Relaxed crystal structures

SbTeSe4 (P2/m), relaxed in r2SCAN+D4:
{"group": "P2/m", "cell": {"a": 6.762, "b": 3.87, "c": 6.66, "beta": 110.7}, "sites": [["Sb", "1a", 0, 0, 0], ["Te", "1e", 0.5, 0.5, 0], ["Se", "2m", 0.2379, 0, 0.7311], ["Se", "2n", 0.2597, 0.5, 0.2684]]}

Nb2Te (P4/nmm), relaxed in r2SCAN+D4:
{"group": "P4/nmm", "origin": 2, "cell": {"a": 3.483, "c": 10.779}, "sites": [["Nb", "2c", 0.25, 0.25, 0.0699], ["Nb", "2c", 0.25, 0.25, 0.784], ["Te", "2c", 0.25, 0.25, 0.3503]]}

YAlC (Cmcm), relaxed in r2SCAN+D4:
{"group": "Cmcm", "cell": {"a": 3.399, "b": 11.397, "c": 5.032}, "sites": [["Y", "4c", 0, 0.1723, 0.25], ["Al", "4c", 0, 0.4293, 0.25], ["C", "4c", 0, 0.8278, 0.25]]}

YAlC (Cmcm), relaxed in r2SCAN+D4:
{"group": "Cmcm", "cell": {"a": 3.601, "b": 15.974, "c": 3.705}, "sites": [["Y", "4c", 0, 0.1756, 0.25], ["Al", "4c", 0, 0.4452, 0.25], ["C", "4c", 0, 0.3262, 0.25]]}

TiSe2 (P-3m1), relaxed in r2SCAN+D4:
{"group": "P-3m1", "cell": {"a": 3.548, "c": 6.144}, "sites": [["Ti", "1a", 0, 0, 0], ["Se", "2d", "1/3", "2/3", 0.2472]]}

Tb2SBr2 (R-3m), relaxed in r2SCAN+D4:
{"group": "R-3m", "cell": {"a": 3.955, "c": 29.351}, "sites": [["Tb", "6c", 0, 0, 0.3827], ["S", "3a", 0, 0, 0], ["Br", "6c", 0, 0, 0.2216]]}

Tb2CBr2 (R-3m), relaxed in r2SCAN+D4:
{"group": "R-3m", "cell": {"a": 3.769, "c": 29.465}, "sites": [["Tb", "6c", 0, 0, 0.3789], ["C", "3a", 0, 0, 0], ["Br", "6c", 0, 0, 0.2225]]}
